Relaxed crystal structures

LiRuAlSi (F-43m), relaxed in r2SCAN:
{"group": "F-43m", "cell": {"a": 5.881}, "sites": [["Si", "4a", 0, 0, 0], ["Al", "4b", 0.5, 0.5, 0.5], ["Ru", "4c", 0.25, 0.25, 0.25], ["Li", "4d", 0.75, 0.75, 0.75]]}

KSiON (Cmce), relaxed in r2SCAN:
{"group": "Cmce", "cell": {"a": 5.21, "b": 11.963, "c": 7.669}, "sites": [["K", "8f", 0, 0.3222, 0.0794], ["Si", "8f", 0, 0.0418, 0.1329], ["N", "8f", 0, 0.097, 0.9249], ["O", "8e", 0.25, 0.0874, 0.25]]}

Ba2GeSiN4 (Cmc21), relaxed in r2SCAN:
{"group": "Cmc2_1", "cell": {"a": 5.918, "b": 11.169, "c": 9.666}, "sites": [["Ba", "4a", 0, 0.3598, -0.0417], ["Ba", "4a", 0, 0.6607, 1.064], ["Si", "4a", 0, 0.0315, 0.1307], ["Ge", "4a", 0, 0.9821, 0.8784], ["N", "4a", 0, 0.1253, 0.9843], ["N", "4a", 0, 0.8927, 0.0408], ["N", "8b", 0.2263, 0.0503, 0.2474]]}

Ba2GeSiN4 (Cmc21), relaxed in r2SCAN:
{"group": "Cmc2_1", "cell": {"a": 5.709, "b": 11.648, "c": 7.645}, "sites": [["Ba", "4a", 0, 0.5828, 0.066], ["Ba", "4a", 0, 0.9188, 0.9311], ["Si", "4a", 0, 0.3045, 0.1387], ["Ge", "4a", 0, 0.1995, 0.8533], ["N", "4a", 0, 0.356, 0.9181], ["N", "4a", 0, 0.1551, 0.0927], ["N", "8b", 0.2422, 0.3601, 0.2444]]}
